Relaxed crystal structures

LiAl7Si2N10 (P21), relaxed in r2SCAN:
{"group": "P2_1", "cell": {"a": 6.194, "b": 4.936, "c": 13.3, "beta": 96.26}, "sites": [["Li", "2a", 0.7349, 0, 0.9361], ["Si", "2a", 0.2254, 0.0094, 0.933], ["Si", "2a", 0.032, 0.0124, 0.1285], ["Al", "2a", 0.5361, 0.0139, 0.127], ["Al", "2a", 0.3376, 0.015, 0.3302], ["Al", "2a", 0.833, 0.0162, 0.329], ["Al", "2a", 0.9331, 0.0089, 0.7385], ["Al", "2a", 0.4291, 0.0139, 0.7401], ["Al", "2a", 0.1327, 0.0158, 0.5334], ["Al", "2a", 0.6333, 0.0145, 0.5344], ["N", "2a", 0.7472, 0.425, 0.9373], ["N", "2a", 0.2111, 0.3639, 0.9208], ["N", "2a", 0.0095, 0.3655, 0.1312], ["N", "2a", 0.5594, 0.3927, 0.1264], ["N", "2a", 0.3345, 0.3977, 0.329], ["N", "2a", 0.836, 0.399, 0.3324], ["N", "2a", 0.9275, 0.3985, 0.7428], ["N", "2a", 0.4329, 0.397, 0.7368], ["N", "2a", 0.1328, 0.3988, 0.5352], ["N", "2a", 0.6334, 0.3981, 0.5346]]}

LiGaSi2N4 (Pc), relaxed in r2SCAN:
{"group": "Pn", "cell": {"a": 4.932, "b": 5.2, "c": 6.185, "beta": 89.8}, "sites": [["Li", "2a", 0, 0.8356, 0.624], ["Ga", "2a", 0.5087, 0.6652, 0.376], ["Si", "2a", 0.0095, 0.8232, 0.1247], ["Si", "2a", 0.5108, 0.6733, 0.874], ["N", "2a", 0.361, 0.7956, 0.1067], ["N", "2a", 0.8621, 0.6795, 0.9017], ["N", "2a", 0.4211, 0.8535, 0.6439], ["N", "2a", 0.9023, 0.645, 0.347]]}

LiAl7Si2N10 (P21), relaxed in r2SCAN:
{"group": "P2_1", "cell": {"a": 6.184, "b": 4.935, "c": 26.451, "beta": 89.41}, "sites": [["Li", "2a", 0.0083, 0.0006, 0.0651], ["Li", "2a", 0.4921, 0, 0.8703], ["Si", "2a", 0.4974, 0.0133, 0.0635], ["Si", "2a", 0.259, 0.0096, 0.1608], ["Si", "2a", 0.984, 0.0067, 0.8701], ["Si", "2a", 0.7395, 0.0134, 0.9676], ["Al", "2a", 0.7636, 0.012, 0.1607], ["Al", "2a", 0.2491, 0.0095, 0.967], ["Al", "2a", 0.0092, 0.0135, 0.2614], ["Al", "2a", 0.5124, 0.0126, 0.2619], ["Al", "2a", 0.2559, 0.0131, 0.364], ["Al", "2a", 0.7562, 0.0126, 0.3636], ["Al", "2a", 0.0014, 0.0128, 0.466], ["Al", "2a", 0.5016, 0.0128, 0.4659], ["Al", "2a", 0.2356, 0.0113, 0.7732], ["Al", "2a", 0.7408, 0.0059, 0.7726], ["Al", "2a", 0.9924, 0.0128, 0.6698], ["Al", "2a", 0.4927, 0.0121, 0.6706], ["Al", "2a", 0.2474, 0.0126, 0.5681], ["Al", "2a", 0.7467, 0.0128, 0.5681], ["N", "2a", 0.019, 0.4243, 0.0647], ["N", "2a", 0.5015, 0.4218, 0.8721], ["N", "2a", 0.4883, 0.3678, 0.06], ["N", "2a", 0.2344, 0.3624, 0.1622], ["N", "2a", 0.9725, 0.3613, 0.8637], ["N", "2a", 0.7228, 0.3681, 0.9671], ["N", "2a", 0.7867, 0.3903, 0.1602], ["N", "2a", 0.2685, 0.3975, 0.9689], ["N", "2a", 0.0108, 0.3963, 0.2631], ["N", "2a", 0.5098, 0.3951, 0.2611], ["N", "2a", 0.2567, 0.3961, 0.3642], ["N", "2a", 0.7552, 0.3959, 0.364], ["N", "2a", 0.0015, 0.3961, 0.4661], ["N", "2a", 0.5015, 0.396, 0.4662], ["N", "2a", 0.2403, 0.3943, 0.7714], ["N", "2a", 0.7334, 0.3956, 0.7749], ["N", "2a", 0.9912, 0.3961, 0.6707], ["N", "2a", 0.4937, 0.3956, 0.6705], ["N", "2a", 0.2469, 0.396, 0.5684], ["N", "2a", 0.7471, 0.396, 0.5682]]}

LiAlSi2N4 (Cmc21), relaxed in r2SCAN:
{"group": "Cmc2_1", "cell": {"a": 5.9, "b": 10.662, "c": 4.869}, "sites": [["Li", "4a", 0, 0.1659, 0], ["Al", "4a", 0, 0.6661, 0.0058], ["Si", "8b", 0.2502, 0.9207, 0.0095], ["N", "4a", 0, 0.1607, 0.4185], ["N", "4a", 0, 0.6545, 0.3953], ["N", "8b", 0.2586, 0.9298, 0.3666]]}

LiAl7Si2N10 (Pca21), relaxed in r2SCAN:
{"group": "Pca2_1", "cell": {"a": 5.367, "b": 30.781, "c": 4.927}, "sites": [["Si", "4a", 0.9166, 0.0247, 1.0109], ["Li", "4a", 0.4098, 0.0724, 0.0083], ["Si", "4a", 0.9055, 0.1211, 0.987], ["Al", "4a", 0.4197, 0.1704, 0.9868], ["Al", "4a", 0.915, 0.2209, 0.981], ["Al", "4a", 0.4161, 0.2723, 0.9804], ["Al", "4a", 0.9165, 0.3226, 0.9804], ["Al", "4a", 0.4167, 0.3734, 0.9805], ["Al", "4a", 0.9168, 0.424, 0.9805], ["Al", "4a", 0.4168, 0.4747, 0.9805], ["N", "4a", 0.8833, 0.0152, 0.6542], ["N", "4a", 0.4635, 0.074, 0.5839], ["N", "4a", 0.8871, 0.1272, 0.635], ["N", "4a", 0.4188, 0.1686, 0.5989], ["N", "4a", 0.9199, 0.2221, 0.5967], ["N", "4a", 0.418, 0.2717, 0.5967], ["N", "4a", 0.9176, 0.3229, 0.5967], ["N", "4a", 0.4174, 0.3733, 0.5967], ["N", "4a", 0.9173, 0.4241, 0.5968], ["N", "4a", 0.4173, 0.4746, 0.5968]]}
